Relaxed surfaces of LaPdPt3B (P6/mmm)

Miller indices refer to the conventional cell with roughly a = 5.5 Å, c = 7.7 Å. A slab's termination, or an adsorbate's site, needn't be the most stable one. Unless it was free, the lattice is the bulk crystal's, which may come from another functional.

A (0001) slab (2 B, 2 La, 2 Pd and 6 Pt atoms), relaxed in RPBE with the first 6 atoms held:
12
Lattice="5.5631 0 0 -2.7815 4.8178 0 0 0 21.0607" pbc="T T F"
Pt 2.782 0 6.611
Pt -1.391 2.409 6.611
Pt 1.391 2.409 6.611
La 0 0 8.106
B 2.782 1.606 8.106
B 0 3.212 8.106
Pt 2.782 0 9.711
Pt -1.391 2.409 9.711
Pt 1.391 2.409 9.711
La 0 0 11.751
Pd 2.782 1.606 12.065
Pd 0 3.212 12.065

A (0001) slab (2 B, 2 La, 2 Pd and 6 Pt atoms), relaxed in RPBE with the first 6 atoms held:
12
Lattice="5.5631 0 0 -2.7815 4.8178 0 0 0 21.0607" pbc="T T F"
Pd 2.782 1.606 6.552
Pd 0 3.212 6.552
La 0 0 6.836
Pt 2.782 0 8.918
Pt -1.391 2.409 8.918
Pt 1.391 2.409 8.918
B 2.782 1.606 10.452
B 0 3.212 10.452
La 0 0 10.732
Pt 2.782 0 11.988
Pt -1.391 2.409 11.988
Pt 1.391 2.409 11.988

A (0001) slab with CO added as an adsorbate (2 B, 1 C, 2 La, 1 O, 2 Pd and 6 Pt atoms), relaxed in RPBE with the first 6 atoms held:
14
Lattice="5.5631 0 0 -2.7815 4.8178 0 0 0 21.0607" pbc="T T F"
Pt 2.782 0 6.611
Pt -1.391 2.409 6.611
Pt 1.391 2.409 6.611
La 0 0 8.106
B 2.782 1.606 8.106
B 0 3.212 8.106
Pt -1.388 2.408 9.724
Pt 1.39 2.408 9.724
Pt 0.001 4.813 9.728
La 2.782 4.809 11.748
Pd 2.785 1.6 12.093
Pd 0.004 3.198 12.123
C 0.004 3.185 14.015
O 0.006 3.171 15.178
